Relaxed crystal structures

LaMg2NbN4 (I-42m), relaxed in r2SCAN:
{"group": "I-42m", "cell": {"a": 5.497, "c": 7.381}, "sites": [["Nb", "2a", 0, 0, 0], ["La", "2b", 0, 0, 0.5], ["Mg", "4d", 0, 0.5, 0.25], ["N", "8i", 0.2092, 0.2092, 0.1467]]}

LaZn2NbN4 (I-42m), relaxed in r2SCAN:
{"group": "I-42m", "cell": {"a": 5.4, "c": 7.461}, "sites": [["Nb", "2a", 0, 0, 0], ["La", "2b", 0, 0, 0.5], ["Zn", "4d", 0, 0.5, 0.25], ["N", "8i", 0.2091, 0.2091, 0.1496]]}

Sr2LaNbN4 (P-421c), relaxed in r2SCAN:
{"group": "P-42_1c", "cell": {"a": 6.465, "c": 6.614}, "sites": [["Nb", "2a", 0, 0, 0], ["La", "2b", 0, 0, 0.5], ["Sr", "4d", 0, 0.5, 0.1313], ["N", "8e", 0.1919, 0.1404, 0.1821]]}

BaLa2NbN4F (I4/mcm), relaxed in r2SCAN:
{"group": "I4/mcm", "cell": {"a": 7.149, "c": 11.723}, "sites": [["Ba", "4a", 0, 0, 0.25], ["La", "8h", 0.1683, 0.6683, 0], ["Nb", "4b", 0, 0.5, 0.25], ["F", "4c", 0, 0, 0], ["N", "16l", 0.1443, 0.6443, 0.6388]]}

CaLaZnNbN4 (I-4), relaxed in r2SCAN:
{"group": "I-4", "cell": {"a": 5.623, "c": 7.502}, "sites": [["Nb", "2a", 0, 0, 0], ["La", "2b", 0, 0, 0.5], ["Zn", "2c", 0, 0.5, 0.25], ["Ca", "2d", 0, 0.5, 0.75], ["N", "8g", 0.1904, 0.2293, 0.1348]]}

LiLaInNbN4 (I-4), relaxed in r2SCAN:
{"group": "I-4", "cell": {"a": 5.539, "c": 7.606}, "sites": [["Nb", "2a", 0, 0, 0], ["La", "2b", 0, 0, 0.5], ["In", "2c", 0, 0.5, 0.25], ["Li", "2d", 0, 0.5, 0.75], ["N", "8g", 0.2093, 0.2112, 0.1382]]}

LaMgZnNbN4 (I-4), relaxed in r2SCAN:
{"group": "I-4", "cell": {"a": 5.459, "c": 7.368}, "sites": [["Nb", "2a", 0, 0, 0], ["La", "2b", 0, 0, 0.5], ["Zn", "2c", 0, 0.5, 0.25], ["Mg", "2d", 0, 0.5, 0.75], ["N", "8g", 0.2068, 0.2107, 0.1493]]}

LaZn2NbN4 (P3121), relaxed in r2SCAN:
{"group": "P3_121", "cell": {"a": 5.371, "c": 13.252}, "sites": [["La", "3a", 0.4148, 0, "1/3"], ["Nb", "3b", 0.2938, 0, "5/6"], ["Zn", "6c", 0.3412, 0.9368, 0.0872], ["N", "6c", 0.3399, 0.2492, 0.1641], ["N", "6c", 0.0418, 0.5306, 0.0506]]}

LaMgZnNbN4 (P31), relaxed in r2SCAN:
{"group": "P3_1", "cell": {"a": 5.433, "c": 13.342}, "sites": [["La", "3a", 0.4279, -0.0095, 0.3333], ["Nb", "3a", 0.2687, 0.0029, 0.8337], ["Zn", "3a", 0.3335, 0.9229, 0.0885], ["Mg", "3a", 0.9168, 0.3391, 0.9119], ["N", "3a", 0.3333, 0.2224, 0.1721], ["N", "3a", 0.2296, 0.34, 0.8288], ["N", "3a", 0.0549, 0.5089, 0.0522], ["N", "3a", 0.5, 0.0592, 0.9508]]}

LiLaGaNbN4 (P31), relaxed in r2SCAN:
{"group": "P3_1", "cell": {"a": 5.379, "c": 13.221}, "sites": [["La", "3a", 0.4288, 0.0184, 0.3333], ["Nb", "3a", 0.2874, 0.0159, 0.832], ["Ga", "3a", 0.3338, 0.923, 0.0871], ["Li", "3a", 0.939, 0.3586, 0.9107], ["N", "3a", 0.3164, 0.2154, 0.1637], ["N", "3a", 0.257, 0.3607, 0.8268], ["N", "3a", 0.0338, 0.5374, 0.0562], ["N", "3a", 0.4959, 0.0686, 0.9555]]}

LaMgZnNbN4 (Cc), relaxed in r2SCAN:
{"group": "Cc", "cell": {"a": 5.48, "b": 9.278, "c": 9.111, "beta": 88.86}, "sites": [["La", "4a", 0, 0.0013, 0], ["Nb", "4a", 0.4527, 0.1478, 0.2154], ["Zn", "4a", 0.9577, 0.3094, 0.0698], ["Mg", "4a", 0.9498, 0.2933, 0.3445], ["N", "4a", 0.3133, 0.9541, 0.2068], ["N", "4a", 0.8074, 0.129, 0.2094], ["N", "4a", 0.3057, 0.2435, 0.0478], ["N", "4a", 0.3086, 0.2409, 0.3863]]}

LaMgZnNbN4 (P1), relaxed in r2SCAN:
{"group": "P1", "cell": {"a": 5.475, "b": 5.39, "c": 13.326, "alpha": 90.22, "beta": 90.28, "gamma": 119.86}, "sites": [["La", "1a", 0.432, 0, 0.3333], ["La", "1a", 0.0182, 0.4505, 0.6664], ["La", "1a", 0.5817, 0.5739, 0.0099], ["Nb", "1a", 0.2751, 0.0041, 0.8384], ["Nb", "1a", 0.0146, 0.28, 0.1722], ["Nb", "1a", 0.7479, 0.7341, 0.4997], ["Zn", "1a", 0.3485, 0.9287, 0.0906], ["Zn", "1a", 0.6731, 0.5925, 0.252], ["Zn", "1a", 0.085, 0.4148, 0.4223], ["Mg", "1a", 0.4348, 0.0923, 0.579], ["Mg", "1a", 0.5938, 0.6714, 0.7609], ["Mg", "1a", 0.9327, 0.344, 0.9152], ["N", "1a", 0.3485, 0.2338, 0.1739], ["N", "1a", 0.784, 0.1139, 0.5043], ["N", "1a", 0.901, 0.6734, 0.8463], ["N", "1a", 0.239, 0.3438, 0.8311], ["N", "1a", 0.6756, 0.8989, 0.1693], ["N", "1a", 0.1219, 0.7769, 0.496], ["N", "1a", 0.0723, 0.5125, 0.056], ["N", "1a", 0.4888, 0.5221, 0.389], ["N", "1a", 0.436, 0.9371, 0.719], ["N", "1a", 0.5188, 0.0588, 0.9538], ["N", "1a", 0.965, 0.4782, 0.2849], ["N", "1a", 0.5975, 0.5182, 0.6201]]}
